Relaxed structures: P4/nmm Bi2OS2(001) on I-4 Cu2ZnSnS4(100)

4 cells of Bi2OS2(001) on 1 of Cu2ZnSnS4(100), with [110] along [010]; the film is strained by −3.4% and −3.6% in the plane and +3.6% along its normal. The learned potential PET-MAD placed the film on the substrate, for up to three pairs of terminations. DFT then relaxed up to 6 Å on each side of the interface, with the rest of the substrate held and the rest of the film rigid, and the same atoms of each slab alone.

The interface (32 Bi, 18 Cu, 16 O, 68 S, 9 Sn and 9 Zn atoms), relaxed in r2SCAN+rVV10:
152
Lattice="5.3958 0 0 0 10.7689 0 0 0 67.2" pbc="T T F"
S 1.429 9.623 7.412
S 3.938 6.584 7.476
Sn 2.661 8.156 8.725
Cu 0.255 10.191 9.118
Zn 5.148 5.97 9.176
Cu 2.686 2.675 9.943
S 1.24 1.166 10.27
S 4.138 4.163 10.322
S 1.423 6.748 10.42
S 4.058 9.38 10.4
Cu 2.729 5.372 11.697
Cu 0.019 8.05 11.681
Zn 2.709 10.719 11.694
Sn 0.029 2.676 11.785
S 4.102 6.687 12.996
S 1.262 9.462 13.034
S 1.463 4.11 13.13
S 3.975 1.28 13.159
Cu 0 0 14.423
Cu 2.698 2.692 14.423
Zn 0 5.385 14.423
Sn 2.698 8.077 14.423
S 1.393 1.3 15.693
S 3.968 4.085 15.728
S 4.125 9.469 15.816
S 1.305 6.684 15.85
Zn 2.698 0 17.121
Sn 0 2.692 17.121
Cu 2.698 5.385 17.121
Cu 0 8.077 17.121
S 4.091 6.684 18.391
S 1.27 9.469 18.426
S 4.003 1.3 18.548
S 1.428 4.085 18.513
Cu 0 0 19.819
Cu 2.698 2.692 19.819
Zn 0 5.385 19.819
Sn 2.698 8.077 19.819
S 1.393 1.3 21.089
S 3.968 4.085 21.124
S 1.305 6.684 21.246
S 4.125 9.469 21.211
Zn 2.698 0 22.516
Sn 0 2.692 22.516
Cu 2.698 5.385 22.516
Cu 0 8.077 22.516
S 4.091 6.684 23.787
S 1.27 9.469 23.822
S 4.003 1.3 23.944
S 1.428 4.085 23.909
Cu 0 0 25.214
Cu 2.698 2.692 25.214
Zn 0 5.385 25.214
Sn 2.698 8.077 25.214
S 1.387 1.31 26.478
S 3.94 4.096 26.514
S 1.319 6.665 26.638
S 4.152 9.455 26.608
Zn 2.736 0.033 27.878
Sn 5.388 2.722 27.887
Cu 0.015 8.04 27.924
Cu 2.663 5.357 27.957
S 1.36 9.45 29.134
S 4.131 6.615 29.174
S 3.99 1.363 29.376
S 1.328 4.11 29.355
Cu 5.15 10.46 30.249
Cu 2.474 2.587 30.502
Sn 2.798 8.093 30.58
Zn 5.337 5.45 30.79
S 1.543 6.613 31.914
S 4.216 9.416 31.944
S 2.166 2.236 32.632
S 4.647 4.671 32.964
Bi 5.137 2.061 33.423
Bi 2.168 4.593 34.399
Bi 5.385 7.639 34.436
Bi 2.778 10.32 34.54
S 0.186 10.232 34.788
S 2.825 7.76 34.917
S 0.644 2.734 35.739
S 3.073 4.911 36.793
S 0.268 7.609 37.03
S 2.997 10.488 37.07
Bi 3.008 2.308 38.31
Bi 0.31 5.001 38.31
Bi 3.008 7.693 38.31
Bi 0.31 10.385 38.31
O 1.657 0.961 39.61
O 4.356 0.962 39.611
O 1.658 3.654 39.611
O 4.355 3.654 39.61
O 1.657 6.346 39.61
O 4.356 6.346 39.611
O 1.658 9.039 39.611
O 4.355 9.038 39.61
Bi 0.314 2.309 40.912
Bi 3.011 5.001 40.912
Bi 0.314 7.694 40.912
Bi 3.011 10.386 40.912
S 3.008 2.308 42.34
S 0.31 5 42.34
S 3.008 7.693 42.34
S 0.31 10.385 42.34
Bi 3.008 2.31 44.857
Bi 0.31 5.002 44.857
Bi 3.008 7.694 44.857
Bi 0.31 10.387 44.857
S 0.31 2.308 45.391
S 3.008 5.001 45.391
S 0.31 7.693 45.391
S 3.008 10.385 45.391
S 3.009 2.309 48.246
S 0.311 5.002 48.246
S 3.009 7.694 48.246
S 0.311 10.386 48.246
Bi 0.31 2.307 48.781
Bi 3.008 5 48.781
Bi 0.31 7.692 48.781
Bi 3.008 10.384 48.781
S 0.309 2.309 51.302
S 3.007 5.001 51.302
S 0.309 7.693 51.302
S 3.007 10.386 51.302
Bi 3.008 2.308 52.733
Bi 0.31 5.001 52.733
Bi 3.008 7.693 52.733
Bi 0.31 10.385 52.733
O 1.657 0.961 54.033
O 4.356 0.962 54.034
O 1.658 3.654 54.034
O 4.355 3.654 54.033
O 1.657 6.346 54.033
O 4.356 6.346 54.034
O 1.658 9.039 54.034
O 4.355 9.038 54.033
Bi 0.314 2.309 55.335
Bi 3.011 5.001 55.335
Bi 0.314 7.694 55.335
Bi 3.011 10.386 55.335
S 3.004 2.306 56.746
S 0.306 4.998 56.746
S 3.004 7.69 56.746
S 0.306 10.383 56.746
Bi 3.002 2.314 59.253
Bi 0.304 5.007 59.253
Bi 3.002 7.699 59.253
Bi 0.304 10.391 59.253
S 0.308 2.313 59.798
S 3.006 5.005 59.798
S 0.308 7.698 59.798
S 3.006 10.39 59.798

The strained slab of P4/nmm Bi2OS2(001) alone (32 Bi, 16 O and 32 S atoms), relaxed in r2SCAN+rVV10:
80
Lattice="5.3958 0 0 0 10.7689 0 0 0 40.32" pbc="T T F"
S 3.023 2.301 7.202
S 0.325 4.994 7.202
S 3.023 7.686 7.202
S 0.325 10.378 7.202
Bi 0.323 2.301 7.721
Bi 3.021 4.994 7.721
Bi 0.323 7.686 7.721
Bi 3.021 10.378 7.721
S 0.323 2.3 10.222
S 3.021 4.992 10.222
S 0.323 7.684 10.222
S 3.021 10.377 10.222
Bi 3.022 2.3 11.646
Bi 0.324 4.992 11.646
Bi 3.022 7.685 11.646
Bi 0.324 10.377 11.646
O 1.671 0.953 12.946
O 4.37 0.954 12.946
O 1.672 3.646 12.946
O 4.369 3.645 12.946
O 1.671 6.338 12.946
O 4.37 6.338 12.946
O 1.672 9.03 12.946
O 4.369 9.03 12.946
Bi 0.328 2.301 14.247
Bi 3.025 4.993 14.247
Bi 0.328 7.685 14.247
Bi 3.025 10.377 14.247
S 3.022 2.3 15.675
S 0.324 4.992 15.675
S 3.022 7.684 15.675
S 0.324 10.376 15.675
Bi 3.022 2.302 18.193
Bi 0.324 4.994 18.193
Bi 3.022 7.686 18.193
Bi 0.324 10.378 18.193
S 0.324 2.3 18.726
S 3.022 4.992 18.726
S 0.324 7.684 18.726
S 3.022 10.377 18.726
S 3.023 2.301 21.582
S 0.325 4.993 21.582
S 3.023 7.685 21.582
S 0.325 10.378 21.582
Bi 0.324 2.299 22.117
Bi 3.022 4.991 22.117
Bi 0.324 7.684 22.117
Bi 3.022 10.376 22.117
S 0.323 2.301 24.638
S 3.021 4.993 24.638
S 0.323 7.685 24.638
S 3.021 10.377 24.638
Bi 3.022 2.3 26.069
Bi 0.324 4.992 26.069
Bi 3.022 7.685 26.069
Bi 0.324 10.377 26.069
O 1.671 0.953 27.369
O 4.37 0.954 27.369
O 1.672 3.646 27.369
O 4.369 3.645 27.369
O 1.671 6.338 27.369
O 4.37 6.338 27.369
O 1.672 9.03 27.369
O 4.369 9.03 27.369
Bi 0.328 2.301 28.671
Bi 3.025 4.993 28.671
Bi 0.328 7.685 28.671
Bi 3.025 10.377 28.671
S 3.018 2.298 30.082
S 0.32 4.99 30.082
S 3.018 7.682 30.082
S 0.32 10.374 30.082
Bi 3.016 2.306 32.589
Bi 0.318 4.998 32.589
Bi 3.016 7.691 32.589
Bi 0.318 10.383 32.589
S 0.322 2.305 33.134
S 3.019 4.997 33.134
S 0.322 7.689 33.134
S 3.019 10.382 33.134

The interface (32 Bi, 18 Cu, 16 O, 68 S, 9 Sn and 9 Zn atoms), relaxed in r2SCAN+rVV10:
152
Lattice="5.3958 0 0 0 10.7689 0 0 0 67.2" pbc="T T F"
S 1.843 4.797 7.347
S 3.369 6.274 7.451
Sn 2.123 8.341 8.562
Zn 5.387 5.524 8.737
Cu 2.264 3.329 8.937
Cu 0.347 10.395 9.327
S 1.499 1.409 9.87
S 4.068 4.079 10.023
S 4.008 9.297 10.035
S 1.252 6.74 10.245
Cu 2.706 5.37 11.34
Zn 2.773 10.751 11.333
Sn 0.036 2.68 11.425
Cu 5.345 8.118 11.488
S 4.066 6.667 12.692
S 1.294 9.521 12.702
S 4.011 1.289 12.818
S 1.458 4.083 12.801
Cu 0 0 14.098
Cu 2.698 2.692 14.098
Zn 0 5.385 14.098
Sn 2.698 8.077 14.098
S 1.393 1.3 15.368
S 3.968 4.085 15.403
S 1.305 6.684 15.525
S 4.125 9.469 15.49
Zn 2.698 0 16.796
Sn 0 2.692 16.796
Cu 2.698 5.385 16.796
Cu 0 8.077 16.796
S 4.091 6.684 18.066
S 1.27 9.469 18.101
S 4.003 1.3 18.223
S 1.428 4.085 18.188
Cu 0 0 19.493
Cu 2.698 2.692 19.493
Zn 0 5.385 19.493
Sn 2.698 8.077 19.493
S 1.393 1.3 20.764
S 3.968 4.085 20.799
S 1.305 6.684 20.921
S 4.125 9.469 20.886
Zn 2.698 0 22.191
Sn 0 2.692 22.191
Cu 2.698 5.385 22.191
Cu 0 8.077 22.191
S 4.091 6.684 23.462
S 1.27 9.469 23.496
S 4.003 1.3 23.619
S 1.428 4.085 23.584
Cu 0 0 24.889
Cu 2.698 2.692 24.889
Zn 0 5.385 24.889
Sn 2.698 8.077 24.889
S 1.389 1.281 26.165
S 3.927 4.097 26.191
S 1.314 6.691 26.301
S 4.106 9.515 26.287
Sn 5.335 2.656 27.537
Cu 0.065 8.166 27.545
Cu 2.696 5.436 27.633
Zn 2.602 10.718 27.64
S 4.157 6.783 28.754
S 1.324 4.072 28.899
S 1.431 9.286 29.005
S 3.889 1.366 29.105
Cu 5.177 10.487 29.672
Cu 3.051 3.215 30.011
Zn 0.028 5.519 30.185
Sn 3.332 8.376 30.517
S 1.995 6.241 31.43
S 3.527 4.74 31.482
S 1.467 9.631 33.846
S 4.13 1.606 33.918
S 4.19 6.988 34.117
S 1.38 4.249 34.251
Bi 1.433 1.567 34.548
Bi 4.154 9.678 34.53
Bi 4.108 4.271 34.639
Bi 1.461 6.97 34.61
S 1.437 1.558 37.05
S 4.136 9.68 37.033
S 1.441 6.994 37.123
S 4.128 4.269 37.151
Bi 4.135 1.588 38.519
Bi 1.437 4.28 38.519
Bi 4.135 6.973 38.519
Bi 1.437 9.665 38.519
O 0.088 0.242 39.82
O 2.785 0.241 39.819
O 0.087 2.933 39.819
O 2.786 2.934 39.82
O 0.088 5.626 39.82
O 2.785 5.625 39.819
O 0.087 8.318 39.819
O 2.786 8.318 39.82
Bi 1.441 1.589 41.121
Bi 4.139 4.281 41.121
Bi 1.441 6.973 41.121
Bi 4.139 9.665 41.121
S 4.136 1.588 42.549
S 1.438 4.28 42.549
S 4.136 6.972 42.549
S 1.438 9.664 42.549
Bi 4.136 1.59 45.066
Bi 1.438 4.282 45.066
Bi 4.136 6.974 45.066
Bi 1.438 9.666 45.066
S 1.438 1.588 45.6
S 4.136 4.28 45.6
S 1.438 6.973 45.6
S 4.136 9.665 45.6
S 4.137 1.589 48.455
S 1.439 4.281 48.455
S 4.137 6.973 48.455
S 1.439 9.666 48.455
Bi 1.438 1.587 48.99
Bi 4.136 4.279 48.99
Bi 1.438 6.972 48.99
Bi 4.136 9.664 48.99
S 1.437 1.589 51.511
S 4.135 4.281 51.511
S 1.437 6.973 51.511
S 4.135 9.665 51.511
Bi 4.135 1.588 52.942
Bi 1.437 4.28 52.942
Bi 4.135 6.973 52.942
Bi 1.437 9.665 52.942
O 0.088 0.242 54.243
O 2.785 0.241 54.242
O 0.087 2.933 54.242
O 2.786 2.934 54.243
O 0.088 5.626 54.243
O 2.785 5.625 54.242
O 0.087 8.318 54.242
O 2.786 8.318 54.243
Bi 1.441 1.589 55.544
Bi 4.139 4.281 55.544
Bi 1.441 6.973 55.544
Bi 4.139 9.665 55.544
S 4.132 1.585 56.955
S 1.434 4.278 56.955
S 4.132 6.97 56.955
S 1.434 9.662 56.955
Bi 4.13 1.594 59.462
Bi 1.432 4.286 59.462
Bi 4.13 6.979 59.462
Bi 1.432 9.671 59.462
S 1.435 1.593 60.007
S 4.133 4.285 60.007
S 1.435 6.977 60.007
S 4.133 9.669 60.007
